Relaxed point defects in LaWN3 (R3c)

Each is one defect in a periodic cell, named by the atoms that it adds and removes. Nearby atoms may have rearranged, and its site needn't be the most stable one. Unless it was free, the lattice is the bulk crystal's, which may come from another functional.

O in place of one N atom (La12N35OW12, charge +1), loosely relaxed in r2SCAN:
60
Lattice="8.5209 1.6399 4.6413 5.6806 -6.5594 -4.6413 -2.8403 8.1993 -4.6413" pbc="T T T"
La 2.839 1.64 -9.278
N 0.304 4.955 -6.77
N 3.116 0.015 -6.75
N 6.967 2.237 -6.738
N 4.134 2.719 -6.689
W 2.86 1.622 -5.84
La 5.644 3.234 -4.662
La 2.842 -1.615 -4.638
La 0.02 3.255 -4.634
N 7.204 -3.855 -4.383
N 5.357 -1.683 -4.357
N 1.532 0.604 -4.416
N 7.203 0.592 -4.41
N 4.357 1.031 -4.381
N 10.052 1.053 -4.386
N 2.554 3.279 -4.377
N 8.224 3.289 -4.389
N -1.289 5.494 -4.432
N 4.412 5.506 -4.403
N 1.547 5.985 -4.387
O 4.414 -4.404 -4.339
W 5.684 -0.04 -3.515
W 2.867 4.913 -3.528
W 8.401 4.854 -3.429
La 5.692 -3.301 -2.33
La 2.842 1.629 -2.337
La 8.55 1.613 -2.313
La 0.02 6.574 -2.349
La 5.682 6.575 -2.311
N 8.817 -3.268 -2.1
N 6.965 -1.046 -2.085
N 12.637 -1.038 -2.051
N 0.247 1.653 -2.067
N 5.963 1.668 -2.108
N 4.145 3.886 -2.081
N 9.808 3.874 -2.078
N 1.282 4.346 -2.066
N 6.996 4.389 -2.069
N 3.104 6.552 -2.09
N 9.812 -0.557 -2.039
N 4.137 -0.537 -2.028
W 8.536 -1.657 -1.208
W 2.865 -1.65 -1.203
W 5.684 3.249 -1.186
W 0.047 3.298 -1.192
W 2.86 8.173 -1.2
La 5.7 -0.01 0.002
La 2.866 4.915 0.015
N 10.092 -2.222 0.249
N 4.383 2.232 0.193
N 2.531 0.001 0.268
N 8.233 -0.007 0.273
N 7.212 2.701 0.251
N 5.387 4.906 0.28
W 2.857 1.627 1.124
W 8.537 1.627 1.133
W 5.711 6.543 1.13
La 5.714 3.28 2.307
N 9.81 0.609 2.556
N 6.963 1.071 2.595

O in place of one N atom (La12N35OW12, charge -1), loosely relaxed in r2SCAN:
60
Lattice="8.5209 1.6399 4.6413 5.6806 -6.5594 -4.6413 -2.8403 8.1993 -4.6413" pbc="T T T"
N 6.972 2.216 -6.767
N 3.142 0.019 -6.742
N 0.297 4.931 -6.747
N 4.156 2.761 -6.641
W 2.793 1.585 -5.807
La 8.506 -1.611 -4.599
La 5.627 3.24 -4.63
La 11.313 3.307 -4.615
N 1.512 0.652 -4.491
N -1.304 5.498 -4.454
N 4.38 5.556 -4.465
O 4.46 -4.355 -4.377
N 7.195 -3.826 -4.368
N 5.358 -1.658 -4.403
N 7.226 0.608 -4.379
N 4.378 1.074 -4.378
N 10.062 1.078 -4.371
N 2.54 3.291 -4.396
N 8.25 3.294 -4.431
N 1.53 6.03 -4.381
W 8.476 -4.93 -3.495
W 5.624 -0.059 -3.485
W 2.878 4.835 -3.428
W 8.348 4.805 -3.363
La 5.668 -3.349 -2.297
La 11.363 -3.294 -2.282
La 8.512 1.549 -2.3
La 2.831 1.568 -2.311
La 5.662 6.543 -2.312
La 0.003 6.558 -2.329
N 7.011 -1.046 -2.151
N 9.848 3.915 -2.168
N 8.84 -3.275 -2.081
N 12.631 -1.054 -2.082
N 5.95 1.649 -2.076
N 0.251 1.654 -2.07
N 4.142 3.911 -2.149
N 1.27 4.351 -2.082
N 6.982 4.377 -2.096
N 3.102 6.557 -2.057
N 4.175 -0.535 -2.044
N 9.813 -0.523 -2.031
W 8.498 -1.693 -1.166
W 0.007 3.296 -1.19
W 2.821 8.19 -1.188
W 2.882 -1.72 -1.127
W 5.668 3.16 -1.08
La 5.67 -0.073 0.024
La 11.306 -0.01 0.023
La 8.503 4.854 0.05
N 10.126 -2.179 0.246
N 4.347 2.241 0.198
N 2.498 0.025 0.251
N 8.241 0.004 0.252
N 7.197 2.725 0.256
N 5.372 4.927 0.257
W 5.666 6.546 1.141
W 8.526 1.576 1.201
N 9.862 0.646 2.495
N 6.973 1.064 2.576
